Relaxed structures from a DFT study of TiH(CH3)Cl2 adsorbed on Al-terminated γ-TiAl(110)

They can include metastable forms and reference structures, such as a clean host or a free molecule. Learned potentials proposed many of the starting structures, and made any amorphous part.

A slab (Al48CCl2H4Ti37), relaxed in rev-vdW-DF2 with the first 48 atoms held:
92
Lattice="12.1905 0 0 -4.0635 11.2331 0 0 0 25" pbc="T T F"
Al 0 1.404 6
Al 4.064 1.404 6
Al 8.127 1.404 6
Al 0 4.212 6
Al 4.064 4.212 6
Al 8.127 4.212 6
Al 0 7.021 6
Al 4.064 7.021 6
Al 8.127 7.021 6
Al 0 9.829 6
Al 4.064 9.829 6
Al 8.127 9.829 6
Ti 2.032 0 7.404
Ti 6.095 0 7.404
Ti 10.159 0 7.404
Ti 2.032 2.808 7.404
Ti 6.095 2.808 7.404
Ti 10.159 2.808 7.404
Ti -2.032 5.617 7.404
Ti 2.032 5.617 7.404
Ti 6.095 5.617 7.404
Ti -2.032 8.425 7.404
Ti 2.032 8.425 7.404
Ti 6.095 8.425 7.404
Al 0 1.404 8.808
Al 4.064 1.404 8.808
Al 8.127 1.404 8.808
Al 0 4.212 8.808
Al 4.064 4.212 8.808
Al 8.127 4.212 8.808
Al 0 7.021 8.808
Al 4.064 7.021 8.808
Al 8.127 7.021 8.808
Al 0 9.829 8.808
Al 4.064 9.829 8.808
Al 8.127 9.829 8.808
Ti 2.032 0 10.212
Ti 6.095 0 10.212
Ti 10.159 0 10.212
Ti 2.032 2.808 10.212
Ti 6.095 2.808 10.212
Ti 10.159 2.808 10.212
Ti -2.032 5.617 10.212
Ti 2.032 5.617 10.212
Ti 6.095 5.617 10.212
Ti -2.032 8.425 10.212
Ti 2.032 8.425 10.212
Ti 6.095 8.425 10.212
Al 0.001 1.414 11.637
Al 4.066 1.4 11.624
Al 8.126 1.41 11.626
Al 0.003 4.205 11.638
Al 4.064 4.218 11.636
Al 8.124 4.22 11.644
Al 0.003 7.031 11.639
Al 4.064 7.012 11.635
Al 8.123 7.012 11.639
Al 0.002 9.821 11.64
Al 4.066 9.83 11.62
Al 8.125 9.828 11.628
Ti 2.028 -0.001 13.035
Ti 10.163 0.004 13.025
Ti 6.092 2.824 13.046
Ti 6.095 8.409 13.025
Ti 2.035 11.231 13.032
Ti 2.072 2.819 13.065
Ti 10.128 2.831 13.065
Ti -1.982 5.62 13.053
Ti 2.004 5.618 13.055
Ti 6.071 5.607 13.118
Ti -2.066 8.412 13.064
Ti 2.078 8.412 13.07
Al 0 1.419 14.349
Al 4.064 1.374 14.338
Al 8.131 1.394 14.337
Al 0.003 9.814 14.347
Al 4.072 9.85 14.333
Al 0.004 4.204 14.389
Al 0.004 7.033 14.387
Al 8.117 9.841 14.354
Al 4.015 4.202 14.499
Al 8.153 4.207 14.518
Al 4.036 7.038 14.491
Al 8.156 7.039 14.464
Ti 6.209 5.605 15.812
H 7.577 6.82 16.077
C 7.839 4.252 16.665
Cl 4.618 3.986 16.772
H 8.938 4.244 16.77
Cl 4.778 7.302 16.771
H 7.451 3.271 16.974
H 7.528 4.993 17.442

A slab (Al48CCl2H4Ti37), relaxed in rev-vdW-DF2 with the first 48 atoms held:
92
Lattice="12.1905 0 0 -4.0635 11.2331 0 0 0 25" pbc="T T F"
Al 0 1.404 6
Al 4.064 1.404 6
Al 8.127 1.404 6
Al 0 4.212 6
Al 4.064 4.212 6
Al 8.127 4.212 6
Al 0 7.021 6
Al 4.064 7.021 6
Al 8.127 7.021 6
Al 0 9.829 6
Al 4.064 9.829 6
Al 8.127 9.829 6
Ti 2.032 0 7.404
Ti 6.095 0 7.404
Ti 10.159 0 7.404
Ti 2.032 2.808 7.404
Ti 6.095 2.808 7.404
Ti 10.159 2.808 7.404
Ti -2.032 5.617 7.404
Ti 2.032 5.617 7.404
Ti 6.095 5.617 7.404
Ti -2.032 8.425 7.404
Ti 2.032 8.425 7.404
Ti 6.095 8.425 7.404
Al 0 1.404 8.808
Al 4.064 1.404 8.808
Al 8.127 1.404 8.808
Al 0 4.212 8.808
Al 4.064 4.212 8.808
Al 8.127 4.212 8.808
Al 0 7.021 8.808
Al 4.064 7.021 8.808
Al 8.127 7.021 8.808
Al 0 9.829 8.808
Al 4.064 9.829 8.808
Al 8.127 9.829 8.808
Ti 2.032 0 10.212
Ti 6.095 0 10.212
Ti 10.159 0 10.212
Ti 2.032 2.808 10.212
Ti 6.095 2.808 10.212
Ti 10.159 2.808 10.212
Ti -2.032 5.617 10.212
Ti 2.032 5.617 10.212
Ti 6.095 5.617 10.212
Ti -2.032 8.425 10.212
Ti 2.032 8.425 10.212
Ti 6.095 8.425 10.212
Al 0.001 1.402 11.626
Al 4.063 1.41 11.618
Al 8.126 1.392 11.643
Al -0.005 4.216 11.624
Al 4.066 4.222 11.633
Al 8.13 4.212 11.627
Al 0 7.024 11.633
Al 4.062 7.021 11.636
Al 8.128 7.028 11.638
Al -0.004 9.82 11.639
Al 4.06 9.844 11.645
Al 8.134 9.817 11.646
Ti 2.03 2.818 13.023
Ti 6.1 2.808 13.03
Ti 10.155 2.805 13.033
Ti -2.025 11.228 13.009
Ti -2.038 5.632 13.059
Ti 2.011 5.632 13.052
Ti 6.12 5.637 13.056
Ti -2.004 8.402 13.118
Ti 2.055 8.437 13.054
Ti 6.05 8.436 13.059
Ti 1.965 11.22 13.082
Ti 6.147 11.216 13.079
Al 0.016 1.414 14.349
Al 4.061 1.446 14.325
Al 8.123 1.386 14.348
Al 0.001 4.197 14.334
Al 4.064 4.233 14.345
Al 8.124 4.191 14.345
Al 4.058 7.02 14.389
Al 4.053 9.847 14.388
Al 0.069 6.998 14.488
Al 8.067 7.009 14.485
Al -0.025 9.849 14.536
Al 8.131 9.844 14.484
Ti -2.021 8.466 15.817
H -3.358 9.721 16.069
C -0.692 10.1 16.634
H -1.1 11.121 16.631
Cl -0.31 6.971 16.799
Cl 8.475 7.033 16.819
H 0.359 10.137 16.97
H -1.195 9.562 17.478
